Relaxed structures from a DFT study of these cases:
- interstitial N in NiAl (Pm-3m)
- a neutral Al vacancy in NiAl (Pm-3m); reconstructed, with one Ni atom moved from its own site to a site of Al
- N trapped at a vacancy of Al in NiAl (Pm-3m)
- a neutral Ni vacancy in NiAl (Pm-3m)
- N trapped at a vacancy of Ni in NiAl (Pm-3m)
- N migration by the interstitial mechanism in NiAl (Pm-3m)

They can include metastable forms, forms that only their symmetry keeps from distorting, and reference structures, such as a clean host or a free molecule. Many lattices were held, and may come from another functional. Learned potentials proposed many of the starting structures, and made any amorphous part.

A supercell (54 Al, 1 N and 54 Ni atoms), relaxed in r2SCAN:
109
Lattice="8.5857 0 8.5857 0 8.5857 8.5857 -8.5857 0 8.5857" pbc="T T T"
Ni -2.856 0 2.861
Ni -0.034 0 2.876
Ni 2.863 0 3.28
Al -1.434 1.442 4.29
Al 1.388 1.473 4.354
Ni -2.834 0 5.708
Ni -0.028 0 5.739
Ni -0.019 2.881 5.744
Ni 2.862 0 5.75
Al -4.25 1.473 7.094
Al -1.428 1.441 7.158
Al 1.424 1.438 7.165
Al 4.3 1.438 7.164
Al -1.43 4.293 7.178
Al 1.421 4.291 7.158
Ni -5.724 -0.001 8.171
Ni 2.862 0 8.536
Ni -2.829 0 8.572
Ni -0.007 0 8.585
Ni 5.73 0 8.585
Ni 8.553 0 8.572
Ni -2.884 2.839 8.603
Ni 0 2.863 8.601
Ni 2.862 2.867 8.585
Ni 5.725 2.862 8.601
Ni -2.861 5.724 8.6
Ni 0.023 5.746 8.604
Ni 2.862 5.691 8.573
N -5.724 0.001 10.018
Al -7.121 1.397 10.017
Al -4.326 1.398 10.017
Al -1.426 1.424 10.017
Al 1.444 1.418 10.017
Al 4.28 1.419 10.016
Al 7.151 1.424 10.016
Al -4.299 4.297 10.016
Al -1.431 4.293 10.017
Al 1.438 4.289 10.017
Al 4.286 4.289 10.016
Al -1.435 7.162 10.016
Al 1.465 7.188 10.017
Ni -0.005 0 11.449
Ni -8.563 2.839 11.43
Ni -2.884 2.84 11.43
Ni 0 2.862 11.432
Ni 2.862 2.868 11.448
Ni 5.725 2.863 11.432
Ni -5.723 5.718 11.448
Ni -2.861 5.723 11.432
Ni 0.023 5.747 11.43
Ni -2.828 0 11.461
Ni 2.863 0 11.497
Ni -5.723 2.896 11.462
Ni 2.862 5.691 11.461
Al -1.428 1.442 12.876
Al 1.425 1.438 12.868
Al 4.301 1.438 12.868
Al -4.25 1.474 12.94
Al -7.166 4.295 12.876
Al -4.282 4.296 12.876
Al -1.431 4.293 12.855
Al 1.421 4.29 12.875
Al 4.304 4.29 12.876
Al 7.155 4.293 12.855
Al -4.285 7.148 12.868
Al -1.434 7.144 12.876
Al 1.388 7.113 12.94
Al 4.336 7.112 12.94
Ni -2.833 0 14.326
Ni -0.026 0 14.293
Ni 2.863 0 14.284
Ni -5.724 2.89 14.326
Ni -2.842 2.882 14.33
Ni -0.018 2.881 14.289
Ni 2.863 2.89 14.293
Ni 5.743 2.881 14.29
Ni -5.723 5.696 14.293
Ni -2.843 5.704 14.29
Ni -0.019 5.704 14.33
Ni 2.862 5.696 14.325
Ni 5.744 5.704 14.329
Ni 8.567 5.705 14.289
Al -1.432 1.442 15.743
Al 1.389 1.474 15.68
Al -4.282 4.29 15.744
Al 1.421 4.295 15.743
Al 4.304 4.296 15.743
Al -7.197 7.112 15.68
Al -4.25 7.112 15.68
Al -1.428 7.144 15.743
Al 4.3 7.148 15.75
Al 7.153 7.144 15.743
Al -1.43 4.293 15.764
Al 1.424 7.148 15.751
Ni 0.024 2.84 17.189
Ni 2.863 2.895 17.158
Ni -2.884 5.747 17.189
Ni 0 5.723 17.187
Ni 2.862 5.719 17.171
Al -1.431 4.293 18.602
Al 1.438 4.297 18.603
Al -4.326 7.189 18.603
Al -1.426 7.162 18.602
Al 1.444 7.168 18.602
Al 4.28 7.167 18.602
Ni -2.884 5.746 20.016
Ni 0 5.724 20.018
Al -1.428 7.144 21.462
Al 1.425 7.148 21.454

A supercell (54 Al, 1 N and 54 Ni atoms), relaxed in r2SCAN:
109
Lattice="8.5857 0 8.5857 0 8.5857 8.5857 -8.5857 0 8.5857" pbc="T T T"
Al -1.424 1.442 4.284
Al 1.431 1.392 4.311
Ni -2.861 0.024 5.723
Ni -2.861 2.862 5.724
Ni 0.017 2.862 5.711
Ni 2.845 2.862 5.711
Al 4.296 1.447 7.15
Al -1.433 4.277 7.15
Al -4.3 1.441 7.162
Al -1.433 1.447 7.15
Al 1.431 1.433 7.154
Al 1.432 4.291 7.154
Ni -2.863 -0.001 8.573
Ni -0.019 0.007 8.565
Ni 2.883 0.008 8.565
Ni 5.725 0 8.574
Ni -2.871 2.862 8.601
Ni -0.001 2.863 8.584
Ni 2.863 2.862 8.584
Ni 5.735 2.861 8.601
Ni -0.019 5.716 8.565
Al -7.154 1.078 10.016
Al -4.276 1.394 10.016
Al -1.428 1.434 10.016
Al 1.431 1.443 10.016
Al 4.292 1.434 10.017
Al 7.139 1.394 10.017
Al -4.276 4.33 10.016
Al -1.429 4.29 10.017
Al 1.432 4.282 10.017
Al 4.292 4.29 10.016
Al -1.443 7.135 10.016
Al 1.432 7.053 10.017
Ni -8.575 2.862 11.441
Ni -5.734 2.863 11.441
Ni -2.871 2.862 11.431
Ni -0.001 2.862 11.448
Ni 2.863 2.862 11.448
Ni 5.734 2.863 11.431
Ni -2.863 -0.001 11.459
Ni -0.019 0.007 11.469
Ni 2.882 0.008 11.468
Ni -2.862 5.725 11.459
Ni -0.019 5.716 11.468
Ni 2.883 5.716 11.469
Ni 5.726 5.725 11.459
Ni -5.692 5.785 11.48
Ni -0.031 8.525 11.48
Ni 2.893 8.525 11.48
Ni -2.86 8.585 11.459
Al -4.3 1.442 12.87
Al -1.434 1.447 12.883
Al 1.432 1.433 12.878
Al 4.296 1.447 12.883
Al -7.154 4.333 12.897
Al -4.299 4.283 12.87
Al -1.433 4.276 12.883
Al 1.431 4.291 12.879
Al 4.296 4.277 12.883
Al 7.163 4.283 12.87
Al -1.448 7.143 12.894
Al 1.432 7.133 12.892
Al 4.311 7.143 12.895
Al -4.274 7.166 12.895
Ni -2.861 0.024 14.309
Ni -2.862 2.862 14.309
Ni 0.018 2.861 14.323
Ni 2.845 2.862 14.322
Ni -5.707 5.727 14.308
Ni -2.861 5.7 14.309
Ni -0.015 5.727 14.311
Ni 2.878 5.727 14.311
Ni 5.724 5.7 14.309
Ni 8.571 5.727 14.308
Ni -5.707 8.583 14.31
Ni -0.015 8.583 14.307
Ni 2.878 8.583 14.308
Al -1.423 1.441 15.749
Al 1.432 1.391 15.722
Al -4.289 4.276 15.736
Al -1.423 4.283 15.748
Al 1.431 4.333 15.722
Al 4.286 4.283 15.749
Al -7.155 7.133 15.727
Al -4.275 7.143 15.723
Al 7.138 7.144 15.724
Al -1.448 7.167 15.724
Al 1.432 7.177 15.727
Al 4.311 7.167 15.724
Ni -0.031 5.786 17.138
Ni 2.894 5.785 17.139
Ni -5.692 8.525 17.138
Ni 8.555 8.525 17.139
Ni 0.011 2.863 17.177
Ni 2.853 2.862 17.177
Ni -5.703 5.716 17.15
Ni -2.86 5.725 17.159
Ni 5.723 5.725 17.159
N 1.43 2.863 18.601
Al -1.447 4.33 18.602
Al 1.431 4.648 18.602
Al -4.28 7.135 18.602
Al -1.444 7.175 18.602
Al 4.307 7.175 18.602
Al 1.431 7.258 18.602
Ni -0.031 5.786 20.066
Al -1.448 7.167 21.481
Al 1.432 7.176 21.477
Ni -0.015 8.583 22.896

A supercell (53 Al, 1 N and 54 Ni atoms), relaxed in r2SCAN:
108
Lattice="8.5857 0 8.5857 0 8.5857 8.5857 -8.5857 0 8.5857" pbc="T T T"
Ni 1.503 1.5 4.219
Al -1.374 1.432 4.281
Ni -2.86 0.024 5.713
Ni 0.007 0.03 5.715
Ni -2.857 2.844 5.722
Ni -0.002 2.849 5.725
Ni 2.903 2.913 5.824
Al 1.444 1.431 7.096
Al -4.299 1.425 7.152
Al -1.446 1.435 7.169
Al 4.293 1.423 7.165
Al -1.432 4.272 7.157
Al 1.416 4.294 7.161
Ni -8.553 0.027 8.612
Ni -5.736 0.013 8.585
Ni -2.896 0.018 8.62
Ni 0.009 0.024 8.584
Ni 2.855 0.003 8.594
Ni 5.724 0.007 8.586
Ni 0.002 2.843 8.581
Ni -2.911 2.858 8.635
Ni 2.861 2.863 8.577
Ni 5.728 2.855 8.582
Ni -0.009 5.713 8.575
Al -1.428 1.425 10.022
Al 1.442 1.437 10.023
Al 4.283 1.436 10.025
Al 7.143 1.423 10.016
Al -4.319 4.289 10.043
Al -1.424 4.297 10.005
Al 1.429 4.292 10.014
Al 4.293 4.294 10.015
Al 1.404 7.117 9.986
Al -1.435 7.158 10.016
Al -7.113 1.496 10.135
Al -4.353 1.484 10.08
Ni -0.01 2.87 11.443
Ni 2.863 2.904 11.448
Ni 5.731 2.863 11.449
Ni 8.484 2.913 11.408
Ni -2.866 5.707 11.444
Ni -0.014 8.561 11.428
Ni -2.862 0.011 11.462
Ni 5.716 0.004 11.454
N -5.732 1.61 11.46
Ni -2.784 2.879 11.455
Ni -5.733 5.727 11.459
Ni -0.018 5.725 11.455
Ni 2.854 5.738 11.459
Ni 2.854 8.306 11.459
Al -4.405 1.496 12.837
Al -7.12 4.166 12.843
Al -1.421 1.427 12.877
Al 1.44 1.438 12.873
Al 4.285 1.438 12.868
Al -4.296 4.298 12.866
Al -1.423 4.303 12.893
Al 1.425 4.294 12.885
Al 4.296 4.292 12.882
Al 7.149 4.294 12.895
Al 4.327 7.117 12.908
Al -4.289 7.154 12.884
Al -1.44 7.16 12.88
Al 1.393 7.164 12.915
Ni -2.885 0.025 14.279
Ni -0.003 0.007 14.31
Ni -2.895 2.851 14.274
Ni -0.01 2.857 14.319
Ni 2.867 2.872 14.323
Ni -8.576 5.709 14.3
Ni -5.737 5.693 14.29
Ni -2.854 5.737 14.318
Ni -0.007 5.728 14.319
Ni 2.855 5.724 14.325
Ni 5.735 5.712 14.322
Ni -5.722 8.576 14.3
Ni 2.884 8.561 14.322
Al -1.431 1.433 15.742
Al 1.434 1.426 15.731
Al -1.431 4.283 15.742
Al 1.416 4.303 15.735
Al 4.306 4.297 15.737
Al -7.157 7.151 15.732
Al -4.297 7.161 15.734
Al -1.432 7.184 15.74
Al 1.429 7.161 15.749
Al 4.294 7.158 15.746
Al 7.16 7.167 15.737
Al -4.275 4.305 15.751
Ni 2.855 2.878 17.094
Ni 0.038 2.849 17.207
Ni -5.725 5.719 17.152
Ni -2.854 5.728 17.164
Ni -0.007 5.737 17.163
Ni 2.863 5.708 17.176
Ni 5.728 5.73 17.169
Al -1.441 4.306 18.585
Al 1.445 4.299 18.608
Al -4.274 7.126 18.585
Al -1.422 7.161 18.607
Al 1.426 7.153 18.598
Al 4.295 7.156 18.6
Ni -2.84 5.72 20.033
Ni 0.018 5.692 20.049
Ni 0.01 8.579 20.033
Ni 2.862 8.553 20.035
Al 1.425 7.148 21.47
Al -1.421 7.151 21.466

A supercell (53 Al, 1 N and 54 Ni atoms), relaxed in r2SCAN:
108
Lattice="8.5857 0 8.5857 0 8.5857 8.5857 -8.5857 0 8.5857" pbc="T T T"
Ni -2.84 0.012 2.872
Ni -0.015 0.001 2.857
Al -1.381 1.428 4.305
Ni 1.463 1.455 4.262
Ni -5.728 0.005 5.747
Ni -2.851 0.018 5.727
Ni 2.872 0 5.737
Ni -2.859 2.865 5.724
Ni -0.003 2.87 5.724
Ni 2.887 2.865 5.84
Al 1.419 1.429 7.1
Al -4.282 1.425 7.153
Al -1.439 1.445 7.163
Al 4.31 1.424 7.165
Al -1.433 4.288 7.157
Al 1.43 4.297 7.165
Ni -8.575 0.011 8.594
Ni -5.739 0.029 8.605
Ni 0 0.018 8.573
Ni 2.852 0.014 8.564
Ni 5.733 0.006 8.576
Ni -2.906 2.874 8.63
Ni 0.001 2.865 8.581
Ni 2.856 2.852 8.575
Ni -2.883 5.71 8.608
Ni -0.003 5.712 8.586
Ni 2.86 5.73 8.592
Al -4.303 1.429 10.028
Al -1.427 1.424 10.006
Al 1.428 1.435 10.013
Al 4.294 1.434 10.015
Al 7.145 1.424 10.002
Al -1.422 4.297 10.021
Al 1.44 4.29 10.026
Al 4.278 4.289 10.027
Al -1.422 7.16 10.016
Al 1.422 7.155 10.012
Al -4.353 4.244 10.078
Al -7.121 1.456 10.153
Ni 2.864 2.831 11.448
Ni -0.012 2.86 11.445
Ni 8.467 2.867 11.427
N -5.717 4.107 11.441
Ni -2.845 5.722 11.446
Ni 5.719 5.726 11.449
Ni 2.889 8.537 11.426
Ni -2.878 0.03 11.465
Ni -0.025 0.004 11.451
Ni -2.784 2.839 11.457
Ni 5.731 2.855 11.454
Ni 0.007 5.735 11.457
Ni 2.853 5.759 11.458
Al -4.425 1.458 12.845
Al -7.078 4.081 12.803
Al -4.35 4.255 12.819
Al -1.428 1.427 12.893
Al 1.429 1.436 12.883
Al 4.295 1.434 12.883
Al -1.423 4.297 12.879
Al 1.439 4.292 12.872
Al 4.281 4.29 12.873
Al 7.144 4.298 12.882
Al -4.265 7.19 12.91
Al -1.428 7.155 12.884
Al 1.43 7.221 12.88
Al 4.301 7.154 12.888
Ni -2.868 0.01 14.301
Ni -0.01 0.011 14.321
Ni -2.908 2.86 14.26
Ni -0.006 2.871 14.315
Ni 2.865 2.86 14.325
Ni -8.544 5.687 14.269
Ni -5.736 5.711 14.315
Ni -2.887 5.705 14.287
Ni 0.007 5.721 14.301
Ni 2.852 5.738 14.301
Ni 5.725 5.712 14.312
Ni -0.011 8.577 14.319
Al -1.431 1.448 15.743
Al 1.417 1.428 15.741
Al -1.428 4.286 15.74
Al 1.432 4.297 15.735
Al 4.287 4.298 15.734
Al -1.427 7.144 15.736
Al 7.162 7.144 15.736
Al -7.16 7.155 15.748
Al -4.297 7.157 15.746
Al 1.426 7.155 15.738
Al 4.295 7.158 15.732
Al -4.294 4.301 15.752
Ni 2.854 2.839 17.096
Ni -2.86 2.874 17.17
Ni 0.052 2.858 17.222
Ni -2.861 5.715 17.173
Ni 0.021 5.706 17.195
Ni 2.863 5.721 17.153
Ni -2.857 8.575 17.165
Al -1.441 4.301 18.604
Al -4.287 7.153 18.598
Al -1.435 7.158 18.607
Al 1.4 7.189 18.575
Al 4.318 7.191 18.576
Al 1.49 4.255 18.661
Ni -0.003 5.712 20.047
Ni 2.854 6.02 20.043
Ni 2.864 8.574 20.032
Al -1.437 7.155 21.469
Al 1.4 7.188 21.495

A supercell (54 Al, 1 N and 53 Ni atoms), relaxed in r2SCAN:
108
Lattice="8.5857 0 8.5857 0 8.5857 8.5857 -8.5857 0 8.5857" pbc="T T T"
N 0.001 0.002 1.241
Ni 0.001 0.001 3.162
Al -1.462 1.463 4.328
Al 1.463 1.463 4.328
Ni -5.728 0 5.744
Ni -2.884 0 5.731
Ni 0.001 0 5.705
Ni 2.886 0 5.732
Ni 5.729 0 5.744
Ni 0 2.885 5.732
Ni 0 5.728 5.744
Al -4.286 1.448 7.149
Al 4.287 1.448 7.149
Al -1.448 4.287 7.15
Al 1.449 4.287 7.149
Al -1.431 1.432 7.156
Al 1.432 1.432 7.156
Ni 0.001 0 8.55
Ni -5.633 0 8.566
Ni -2.875 0 8.58
Ni 2.876 0 8.58
Ni 5.635 0 8.567
Ni -5.766 2.819 8.597
Ni 5.767 2.819 8.597
Ni -2.861 2.862 8.595
Ni 0.001 2.876 8.581
Ni 2.862 2.863 8.594
Ni 0.001 5.635 8.567
Ni -2.818 5.767 8.598
Ni 2.819 5.767 8.597
Al -7.216 1.369 9.969
Al -4.284 1.43 10.022
Al -1.419 1.42 10.013
Al 1.42 1.42 10.013
Al 4.285 1.43 10.022
Al 7.217 1.37 9.969
Al -4.292 4.293 10.009
Al -1.429 4.285 10.023
Al 1.43 4.285 10.023
Al 4.293 4.293 10.009
Al -1.367 7.218 9.968
Al 1.369 7.218 9.969
Ni -5.706 0 11.446
Ni 5.707 0.001 11.446
Ni -5.749 2.837 11.424
Ni 5.75 2.837 11.424
Ni -2.859 2.86 11.436
Ni 2.86 2.86 11.436
Ni -2.836 5.75 11.424
Ni 0.001 5.707 11.446
Ni 2.837 5.75 11.424
Ni -2.858 0 11.45
Ni 0 0 11.485
Ni 2.859 0 11.45
Ni 0.001 2.859 11.45
Al -4.284 1.434 12.878
Al -1.435 1.435 12.878
Al 1.436 1.435 12.879
Al 4.285 1.434 12.878
Al -7.151 4.301 12.878
Al -4.292 4.293 12.863
Al -1.433 4.285 12.878
Al 1.434 4.285 12.878
Al 4.293 4.293 12.863
Al 7.152 4.301 12.879
Al -1.462 7.124 12.913
Al 1.463 7.124 12.913
Al -4.3 7.152 12.878
Al 4.302 7.152 12.879
Ni 0 0 14.299
Ni -5.713 2.873 14.317
Ni -2.865 2.866 14.304
Ni 0.001 2.857 14.329
Ni 2.866 2.865 14.305
Ni 5.714 2.873 14.318
Ni -5.72 5.721 14.304
Ni -2.872 5.714 14.317
Ni 0.001 5.701 14.317
Ni 2.873 5.714 14.318
Ni 5.721 5.721 14.305
Al -1.411 1.412 15.745
Al 1.411 1.411 15.745
Al -1.448 4.3 15.734
Al 1.449 4.3 15.735
Al -4.286 7.138 15.735
Al 4.287 7.138 15.735
Al -7.174 7.175 15.745
Al -1.431 7.154 15.742
Al 1.432 7.154 15.742
Al 7.175 7.175 15.745
Al -4.292 4.293 15.758
Al 4.294 4.293 15.759
Ni 0 2.953 17.152
Ni -2.862 5.724 17.18
Ni 0 5.711 17.166
Ni 2.863 5.724 17.18
Al -1.429 4.302 18.608
Al 1.43 4.302 18.608
Al -4.284 7.156 18.608
Al -1.419 7.166 18.599
Al 1.42 7.166 18.599
Al 4.285 7.156 18.608
Ni 0 2.88 20.032
Ni -2.859 5.726 20.022
Ni 0 5.727 20.036
Ni 2.86 5.727 20.022
Al -1.435 7.151 21.464
Al 1.435 7.151 21.464
